Relaxed point defects in ZrO2 (P21/c)

Each is one defect in a periodic cell, named by the atoms that it adds and removes. Nearby atoms may have rearranged, and its site needn't be the most stable one. Unless it was free, the lattice is the bulk crystal's, which may come from another functional.

One interstitial Ag atom (AgO48Zr24, charge -1), loosely relaxed in r2SCAN:
73
Lattice="6.0163 -5.2254 -5.2712 6.0163 5.2254 -5.2712 3.4307 0 10.5131" pbc="T T T"
O 8.483 0.858 -7.06
Zr 10.253 -0.214 -6.803
Zr 7.375 -2.887 -6.392
Zr 7.341 2.438 -6.404
O 9.059 -1.759 -6.057
O 10.873 1.247 -5.341
O 11.467 -1.27 -5.212
O 6.221 -1.146 -5.185
O 6.228 4.013 -5.186
O 8.046 1.853 -4.463
Zr 9.979 -2.498 -4.308
Zr 9.837 2.854 -4.14
Zr 12.065 0.222 -3.753
Zr 6.897 0.371 -3.792
O 8.847 -0.607 -3.609
Ag 7.55 -2.291 -3.395
O 5.35 1.407 -2.806
O 5.166 -3.926 -2.684
O 10.519 1.377 -2.732
O 11 -1.367 -2.578
O 5.807 3.899 -2.552
O 5.672 -1.249 -2.444
O 2.578 1.05 -2.098
O 7.684 0.875 -1.86
O 12.828 0.872 -1.842
O 7.597 -4.509 -1.678
Zr 9.431 -0.197 -1.576
Zr 14.572 -0.193 -1.572
Zr 4.13 -0.151 -1.505
Zr 6.543 2.43 -1.178
Zr 6.414 -2.855 -1.076
O 8.194 -1.714 -0.859
O 3.044 -1.711 -0.811
O 8.282 3.421 -0.825
O 5.055 1.283 -0.19
O 10.074 1.259 -0.133
O 5.362 -1.275 0.147
O 10.55 -1.271 0.064
O 2.518 1.11 0.342
O 7.215 -3.455 0.825
O 12.402 1.723 0.799
O 7.261 1.75 0.81
Zr 8.981 -2.393 1.057
Zr 8.976 2.833 1.086
Zr 6.098 0.197 1.493
Zr 11.2 0.213 1.507
Zr 0.964 0.291 1.553
O 7.813 -0.876 1.785
O 12.889 -0.908 1.81
O 7.794 4.37 1.77
O 2.609 -0.959 1.914
O 9.616 -3.893 2.457
O 4.499 1.308 2.463
O 9.628 1.349 2.483
O 10.119 -1.362 2.706
O 5.002 -1.341 2.743
O 10.127 3.904 2.703
O 6.825 0.868 3.403
Zr 3.388 -0.24 3.729
Zr 8.556 -0.212 3.705
Zr 5.643 2.394 4.095
Zr 5.648 -2.824 4.158
O 7.369 -1.736 4.433
O 7.345 3.522 4.387
O 9.219 -3.913 5.1
O 4.044 1.29 5.094
O 9.192 1.339 5.085
O 4.54 -1.271 5.342
O 6.414 1.727 5.941
Zr 8.108 2.887 6.312
Zr 8.124 -2.391 6.383
Zr 5.201 0.251 6.689
O 6.868 -0.892 7.055

One interstitial Ag atom (AgO96Zr48, charge +1), loosely relaxed in r2SCAN:
145
Lattice="-4.2926 10.4509 -5.2517 -4.2926 -10.4509 -5.2517 -6.8782 0 10.5326" pbc="T T T"
Zr -7.872 0.193 -8.877
O -8.83 -1.339 -7.741
O -6.914 -4.333 -7.077
O -6.958 0.837 -7.051
Zr -10.398 -0.218 -6.74
Zr -8.095 2.411 -6.361
Zr -8.102 -2.832 -6.347
O -6.353 3.483 -6.104
O -6.399 -1.724 -6.013
O -4.551 -9.193 -5.358
O -4.532 -3.937 -5.38
O -9.669 1.268 -5.37
O -4.529 1.265 -5.384
O -4.524 6.507 -5.367
O -9.206 -1.269 -5.152
O -7.333 1.758 -4.451
O -7.359 -3.488 -4.428
O -7.367 6.965 -4.43
Zr -5.629 -7.606 -4.169
Zr -10.751 -2.442 -4.184
Zr -5.601 2.839 -4.16
Zr -5.651 8.045 -4.151
Zr -5.617 -2.399 -4.142
Zr -8.483 0.219 -3.776
Zr -8.533 -5.02 -3.725
Zr -3.395 -4.981 -3.742
Zr -3.381 0.219 -3.734
Zr -8.54 5.434 -3.724
Zr -3.379 5.445 -3.739
O -11.931 -0.886 -3.491
O -6.797 4.356 -3.458
O -6.8 -6.096 -3.447
O -6.777 -0.86 -3.447
O -10.074 1.322 -2.783
O -5.038 -9.089 -2.71
O -10.11 -3.9 -2.736
O -4.962 -3.886 -2.74
O -4.954 1.347 -2.749
O -4.952 6.575 -2.744
O -9.558 -1.397 -2.575
O -4.459 -6.57 -2.536
O -4.467 -1.346 -2.513
O -9.631 3.864 -2.509
O -4.47 3.886 -2.518
O -7.775 -4.382 -1.8
O -2.641 -4.348 -1.806
O -12.891 0.885 -1.795
O -7.779 0.861 -1.821
O -2.629 0.873 -1.815
O -7.789 6.083 -1.808
Zr -11.069 -0.265 -1.701
Zr -6.04 -5.459 -1.527
Zr -6.044 -0.22 -1.522
Zr -6.049 5.004 -1.536
Zr -8.941 -2.861 -1.095
Zr -3.823 -2.83 -1.101
Zr -8.938 2.395 -1.108
Zr -3.817 2.394 -1.107
Zr -8.982 7.606 -1.103
O -7.235 -6.978 -0.816
O -12.349 -1.762 -0.849
O -7.219 -1.758 -0.822
O -2.086 -1.747 -0.822
O -7.225 3.482 -0.821
O -2.088 3.491 -0.827
O -7.24 8.676 -0.831
O -10.48 1.254 -0.156
O -10.531 -3.979 -0.1
O -5.392 -3.968 -0.111
O -5.39 1.267 -0.115
O -10.552 6.496 -0.1
O -5.384 6.487 -0.122
O -10.065 -6.507 0.133
O -4.898 -6.502 0.108
O -10.017 -1.299 0.08
O -4.907 -1.27 0.119
O -10.06 3.967 0.13
O -4.904 3.957 0.112
Ag -12.356 0.281 0.485
O -8.21 -8.722 0.828
O -13.332 -3.535 0.788
O -8.204 -3.503 0.827
O -8.199 1.74 0.818
O -3.071 1.751 0.82
O -8.209 6.957 0.813
O -13.573 1.983 1.01
Zr -6.479 -7.627 1.091
Zr -11.605 -2.465 1.104
Zr -6.473 -2.406 1.106
Zr -6.473 2.832 1.108
Zr -11.648 2.95 1.164
Zr -9.383 -5.027 1.54
Zr -9.366 0.211 1.52
Zr -4.253 0.222 1.524
Zr -9.387 5.457 1.536
O -7.665 -6.114 1.826
O -7.661 -0.881 1.812
O -2.518 -0.854 1.802
O -7.666 4.347 1.815
O -12.777 4.473 1.814
O -12.996 -1.102 1.978
O -10.958 -3.893 2.53
O -5.827 -3.896 2.521
O -5.834 1.344 2.522
O -10.999 1.359 2.496
O -10.962 6.592 2.535
O -5.346 -1.352 2.747
O -10.525 -1.337 2.73
O -5.335 3.874 2.748
O -10.491 -6.574 2.765
O -10.491 3.901 2.765
O -10.483 9.122 2.766
O -8.66 0.863 3.444
O -8.637 6.1 3.443
O -8.647 -4.365 3.469
O -3.531 0.855 3.463
Zr -12.075 -5.436 3.747
Zr -6.91 -5.449 3.738
Zr -6.91 -0.217 3.74
Zr -6.915 4.996 3.733
Zr -12.082 -0.249 3.778
Zr -12.066 5.044 3.768
Zr -9.857 -8.025 4.179
Zr -9.822 -2.823 4.164
Zr -9.831 2.39 4.16
Zr -4.688 2.395 4.165
Zr -9.821 7.622 4.16
O -8.096 -1.737 4.442
O -8.099 3.476 4.447
O -8.096 -6.983 4.472
O -6.257 1.262 5.163
O -10.94 -6.46 5.365
O -10.925 -1.265 5.38
O -5.766 -1.268 5.381
O -10.915 3.962 5.385
O -10.941 9.181 5.41
O -9.092 -3.451 6.089
O -9.083 1.74 6.081
Zr -7.344 -2.386 6.371
Zr -7.352 2.825 6.373
Zr -5.113 0.221 6.796
O -8.52 -0.862 7.079
O -8.525 4.349 7.085
O -6.67 1.348 7.798
Zr -7.782 -0.224 9.007

One interstitial Ag atom (AgO96Zr48, charge +3), relaxed in r2SCAN:
145
Lattice="-4.2926 10.4509 -5.2517 -4.2926 -10.4509 -5.2517 -6.8782 0 10.5326" pbc="T T T"
Zr -8.009 0.214 -8.784
O -8.847 -1.33 -7.708
O -6.929 -4.34 -7.068
O -6.996 0.862 -7.053
Zr -10.449 -0.215 -6.688
Zr -8.11 -2.829 -6.333
Zr -8.128 2.443 -6.318
O -6.371 -1.728 -6.123
O -6.375 3.485 -6.066
O -4.529 -3.954 -5.37
O -4.536 1.273 -5.377
O -4.544 6.49 -5.359
O -4.552 -9.167 -5.31
O -9.68 1.271 -5.342
O -9.215 -1.269 -5.14
O -7.359 -3.465 -4.431
O -7.336 1.776 -4.43
O -7.384 6.969 -4.422
Zr -5.686 -7.583 -4.152
Zr -10.767 -2.441 -4.163
Zr -5.603 -2.403 -4.161
Zr -5.601 2.854 -4.139
Zr -5.686 8.039 -4.133
Zr -8.446 0.217 -3.793
Zr -8.551 -5.006 -3.717
Zr -3.39 -5 -3.721
Zr -3.386 0.218 -3.721
Zr -8.55 5.434 -3.707
Zr -3.388 5.448 -3.727
O -6.742 -0.845 -3.48
O -6.814 -6.067 -3.439
O -11.9 -0.862 -3.427
O -6.803 4.364 -3.439
O -10.048 1.331 -2.773
O -5.102 -9.046 -2.66
O -10.124 -3.889 -2.709
O -4.965 -3.881 -2.739
O -4.954 1.354 -2.735
O -4.959 6.587 -2.73
O -9.5 -1.403 -2.57
O -4.478 -6.56 -2.521
O -4.461 -1.348 -2.513
O -9.643 3.865 -2.5
O -4.472 3.898 -2.51
O -7.789 -4.383 -1.79
O -2.636 -4.359 -1.812
O -7.799 0.831 -1.8
O -2.632 0.883 -1.798
O -7.799 6.089 -1.791
Zr -10.886 -0.214 -1.697
O -12.838 0.895 -1.736
Zr -6.052 -5.444 -1.513
Zr -6.038 -0.22 -1.516
Zr -6.052 5.018 -1.523
Zr -8.916 -2.866 -1.078
Zr -3.832 -2.835 -1.104
Zr -8.917 2.413 -1.096
Zr -3.839 2.401 -1.096
Zr -9.001 7.599 -1.09
O -7.244 -6.983 -0.798
O -7.211 -1.76 -0.818
O -2.087 -1.756 -0.816
O -12.375 -1.7 -0.836
O -7.218 3.483 -0.807
O -2.095 3.495 -0.817
O -7.268 8.678 -0.799
O -10.55 -3.955 -0.081
O -5.4 -3.963 -0.103
O -10.516 1.26 -0.137
O -5.406 1.268 -0.104
O -10.561 6.489 -0.084
O -5.395 6.495 -0.1
Ag -12.886 0.002 0.027
O -10.073 -6.495 0.141
O -4.914 -6.494 0.121
O -10.049 -1.283 0.08
O -4.903 -1.267 0.126
O -10.058 3.963 0.13
O -4.91 3.964 0.125
O -13.354 -3.468 0.824
O -8.213 -3.494 0.838
O -8.222 1.757 0.839
O -3.098 1.76 0.839
O -8.226 6.966 0.836
O -8.23 -8.722 0.893
O -13.399 1.704 0.889
Zr -6.492 -7.621 1.103
Zr -11.567 -2.511 1.133
Zr -6.471 -2.4 1.118
Zr -6.477 2.836 1.126
Zr -11.573 2.88 1.134
Zr -9.375 -5.026 1.549
Zr -9.379 0.216 1.526
Zr -4.272 0.221 1.538
Zr -9.392 5.459 1.547
O -7.673 -6.11 1.839
O -12.934 -0.892 1.788
O -7.677 -0.881 1.819
O -2.512 -0.831 1.823
O -12.839 4.311 1.834
O -7.673 4.361 1.834
O -10.965 -3.899 2.541
O -5.838 -3.897 2.532
O -11.007 1.335 2.502
O -5.848 1.349 2.535
O -10.993 6.568 2.547
O -10.564 -1.352 2.725
O -10.514 -6.55 2.762
O -5.356 -1.353 2.757
O -10.487 3.885 2.756
O -5.345 3.882 2.761
O -10.474 9.118 2.801
O -8.655 -4.364 3.473
O -3.567 0.847 3.502
O -8.675 0.855 3.455
O -8.641 6.142 3.469
Zr -6.921 -5.446 3.748
Zr -6.923 -0.216 3.743
Zr -6.92 5.002 3.743
Zr -12.104 -5.423 3.754
Zr -12.067 -0.178 3.774
Zr -12.088 4.994 3.756
Zr -9.913 -7.937 4.17
Zr -9.827 -2.826 4.179
Zr -9.825 2.395 4.173
Zr -4.707 2.405 4.183
Zr -9.908 7.574 4.169
O -8.125 -6.981 4.479
O -8.105 -1.74 4.46
O -8.1 3.478 4.455
O -6.265 1.256 5.179
O -10.931 -6.493 5.384
O -10.924 -1.255 5.375
O -5.775 -1.271 5.4
O -10.92 3.964 5.386
O -10.965 9.193 5.441
O -9.088 -3.476 6.099
O -9.083 1.741 6.094
Zr -7.364 -2.394 6.382
Zr -7.361 2.828 6.375
Zr -5.121 0.18 6.782
O -8.513 -0.854 7.1
O -8.533 4.365 7.081
O -6.623 1.354 7.829
Zr -7.809 -0.215 9.029

One interstitial Ag atom (AgO96Zr48, charge +2, atomic moments summing to 0.9 μB), relaxed in r2SCAN:
145
Lattice="-4.2926 10.4509 -5.2517 -4.2926 -10.4509 -5.2517 -6.8782 0 10.5326" pbc="T T T"
Zr -7.954 0.218 -8.786
O -8.842 -1.33 -7.709
O -6.926 -4.339 -7.066
O -6.993 0.855 -7.02
Zr -10.436 -0.218 -6.699
Zr -8.109 -2.83 -6.331
Zr -8.123 2.442 -6.322
O -6.381 -1.733 -6.075
O -6.37 3.488 -6.072
O -4.529 -3.948 -5.371
O -4.536 1.273 -5.375
O -4.535 6.495 -5.362
O -4.555 -9.172 -5.319
O -9.678 1.271 -5.347
O -9.215 -1.27 -5.138
O -7.363 -3.471 -4.422
O -7.342 1.782 -4.422
O -7.378 6.972 -4.421
Zr -5.666 -7.588 -4.155
Zr -10.77 -2.44 -4.162
Zr -5.608 -2.401 -4.153
Zr -5.6 2.85 -4.143
Zr -5.668 8.044 -4.138
Zr -8.457 0.22 -3.786
Zr -8.55 -5.01 -3.715
Zr -3.385 -4.996 -3.724
Zr -3.386 0.218 -3.722
Zr -8.547 5.438 -3.708
Zr -3.386 5.451 -3.73
O -11.901 -0.856 -3.463
O -6.752 -0.846 -3.467
O -6.811 -6.072 -3.442
O -6.801 4.367 -3.442
O -10.052 1.331 -2.775
O -5.082 -9.053 -2.667
O -10.127 -3.891 -2.711
O -4.963 -3.88 -2.736
O -4.955 1.353 -2.735
O -4.958 6.584 -2.731
O -9.518 -1.397 -2.566
O -4.474 -6.558 -2.521
O -4.464 -1.347 -2.51
O -9.643 3.868 -2.501
O -4.472 3.894 -2.511
O -7.791 -4.378 -1.79
O -2.636 -4.353 -1.806
O -7.797 0.839 -1.799
O -12.834 0.944 -1.83
O -2.632 0.878 -1.798
O -7.8 6.086 -1.79
Zr -10.938 -0.217 -1.699
Zr -6.052 -5.44 -1.517
Zr -6.044 -0.22 -1.514
Zr -6.054 5.014 -1.524
Zr -8.935 -2.862 -1.077
Zr -3.828 -2.832 -1.1
Zr -8.933 2.408 -1.094
Zr -3.831 2.398 -1.097
Zr -9 7.602 -1.088
O -12.321 -1.793 -0.888
O -7.239 -6.977 -0.81
O -7.218 -1.76 -0.817
O -2.085 -1.751 -0.815
O -7.224 3.481 -0.811
O -2.093 3.495 -0.819
O -7.259 8.672 -0.81
O -10.545 -3.967 -0.08
O -5.397 -3.961 -0.102
O -10.525 1.26 -0.139
O -5.402 1.268 -0.106
O -10.562 6.488 -0.087
O -5.395 6.492 -0.102
Ag -12.883 0.003 0.026
O -10.072 -6.501 0.139
O -4.913 -6.491 0.121
O -10.044 -1.278 0.086
O -4.906 -1.267 0.125
O -10.065 3.957 0.13
O -4.911 3.961 0.122
O -8.219 -8.718 0.842
O -13.355 -3.478 0.822
O -8.214 -3.494 0.838
O -8.223 1.752 0.834
O -3.09 1.761 0.836
O -8.229 6.963 0.839
O -13.451 1.797 0.938
Zr -6.492 -7.619 1.098
Zr -11.587 -2.482 1.125
Zr -6.477 -2.398 1.117
Zr -6.481 2.833 1.12
Zr -11.613 2.871 1.14
Zr -9.385 -5.024 1.547
Zr -9.39 0.216 1.524
Zr -4.264 0.221 1.534
Zr -9.399 5.445 1.543
O -7.674 -6.11 1.834
O -7.675 -0.876 1.817
O -2.512 -0.837 1.818
O -12.82 4.362 1.831
O -7.672 4.355 1.826
O -12.937 -0.943 1.879
O -10.97 -3.893 2.536
O -5.836 -3.893 2.531
O -11.01 1.329 2.503
O -5.845 1.348 2.53
O -10.983 6.577 2.543
O -10.537 -1.351 2.73
O -10.508 -6.557 2.765
O -5.354 -1.352 2.755
O -10.496 3.876 2.758
O -5.346 3.881 2.756
O -10.469 9.124 2.797
O -8.655 -4.362 3.47
O -3.557 0.848 3.486
O -8.673 0.858 3.455
O -8.66 6.091 3.47
Zr -6.921 -5.449 3.749
Zr -6.923 -0.217 3.742
Zr -6.923 4.998 3.744
Zr -12.094 -5.426 3.753
Zr -12.074 -0.206 3.771
Zr -12.08 5.009 3.758
Zr -9.891 -7.967 4.175
Zr -9.826 -2.826 4.176
Zr -9.832 2.39 4.17
Zr -4.701 2.403 4.173
Zr -9.866 7.583 4.161
O -8.123 -6.971 4.478
O -8.101 -1.739 4.457
O -8.099 3.468 4.453
O -6.264 1.26 5.173
O -10.934 -6.482 5.381
O -10.922 -1.258 5.379
O -5.773 -1.271 5.395
O -10.918 3.965 5.388
O -10.953 9.192 5.439
O -9.088 -3.467 6.099
O -9.085 1.74 6.095
Zr -7.355 -2.388 6.382
Zr -7.361 2.827 6.376
Zr -5.113 0.207 6.782
O -8.514 -0.856 7.098
O -8.531 4.363 7.082
O -6.648 1.353 7.822
Zr -7.796 -0.215 9.028
